Relaxed crystal structures

Li10Pb2O7 (C2/m), relaxed in r2SCAN:
{"group": "C2/m", "cell": {"a": 27.871, "b": 3.303, "c": 4.599, "beta": 93.48}, "sites": [["O", "2a", 0, 0, 0], ["O", "4i", 0.5575, 0, 0.5197], ["O", "4i", 0.1148, 0, 0.0439], ["O", "4i", 0.6707, 0, 0.5062], ["Li", "4i", 0.4987, 0, 0.249], ["Li", "4i", 0.0558, 0, 0.276], ["Li", "4i", 0.0596, 0, 0.7704], ["Li", "4i", 0.611, 0, 0.2791], ["Li", "4i", 0.6228, 0, 0.7776], ["Pb", "4i", 0.194, 0, 0.2299]]}

Li2PbO2 (C2/m), relaxed in r2SCAN:
{"group": "C2/m", "cell": {"a": 30.866, "b": 3.38, "c": 5.463, "beta": 96.48}, "sites": [["O", "2a", 0, 0, 0], ["O", "2d", 0, 0.5, 0.5], ["O", "4i", 0.0811, 0, 0.4068], ["O", "4i", 0.5891, 0, 0.8644], ["O", "4i", 0.738, 0, 0.6997], ["Li", "4i", 0.0185, 0, 0.3425], ["Li", "4i", 0.5234, 0, 0.8496], ["Li", "4i", 0.0727, 0, 0.0716], ["Li", "4i", 0.5622, 0, 0.505], ["Pb", "4i", 0.13, 0, 0.7141], ["Pb", "4i", 0.7152, 0, 0.2762]]}

Li2PbO2 (Pmn21), relaxed in r2SCAN:
{"group": "Pmn2_1", "cell": {"a": 3.354, "b": 18.303, "c": 4.559}, "sites": [["O", "2a", 0, 0.0431, 0.752], ["O", "2a", 0, 0.8694, 0.7493], ["O", "2a", 0, 0.2146, 0.8095], ["O", "2a", 0, 0.5371, 0.8202], ["Li", "2a", 0, 0.9596, 0.4952], ["Li", "2a", 0, 0.953, 1.0026], ["Li", "2a", 0, 0.1241, 0.0146], ["Li", "2a", 0, 0.1422, 0.5192], ["Pb", "2a", 0, 0.7496, 0.5896], ["Pb", "2a", 0, 0.4279, 0.6099]]}

Li2PbO2 (Pmn21), relaxed in r2SCAN:
{"group": "Pmn2_1", "cell": {"a": 3.361, "b": 18.02, "c": 4.567}, "sites": [["O", "2a", 0, 0.0438, 0.7549], ["O", "2a", 0, 0.8677, 0.752], ["O", "2a", 0, 0.2181, 0.8124], ["O", "2a", 0, 0.539, 0.3818], ["Li", "2a", 0, 0.959, 0.4982], ["Li", "2a", 0, 0.9524, 0.0054], ["Li", "2a", 0, 0.1259, 0.0176], ["Li", "2a", 0, 0.1444, 0.5226], ["Pb", "2a", 0, 0.746, 0.5934], ["Pb", "2a", 0, 0.4273, 0.5872]]}

Li2PbO2 (Pm), relaxed in r2SCAN:
{"group": "Pm", "cell": {"a": 18.226, "b": 3.358, "c": 4.559, "beta": 94.34}, "sites": [["O", "1a", 0.0432, 0, 0.766], ["O", "1b", 0.9564, 0.5, 0.2364], ["O", "1b", 0.131, 0.5, 0.2894], ["O", "1a", 0.8688, 0, 0.7131], ["O", "1a", 0.2158, 0, 0.8756], ["O", "1b", 0.7835, 0.5, 0.1271], ["Li", "1b", 0.0423, 0.5, 0.0063], ["Li", "1a", 0.9574, 0, 0.996], ["Li", "1b", 0.0452, 0.5, 0.514], ["Li", "1a", 0.9545, 0, 0.4884], ["Li", "1a", 0.1251, 0, 0.0543], ["Li", "1b", 0.8745, 0.5, 0.9484], ["Li", "1a", 0.1422, 0, 0.5643], ["Li", "1b", 0.8575, 0.5, 0.438], ["Pb", "1b", 0.2519, 0.5, 0.1667], ["Pb", "1a", 0.7479, 0, 0.8344], ["Pb", "1a", 0.4304, 0, 0.7415], ["O", "1b", 0.4649, 0.5, 0.4607], ["O", "1a", 0.5409, 0, 0.9822], ["Pb", "1b", 0.5751, 0.5, 0.2857]]}
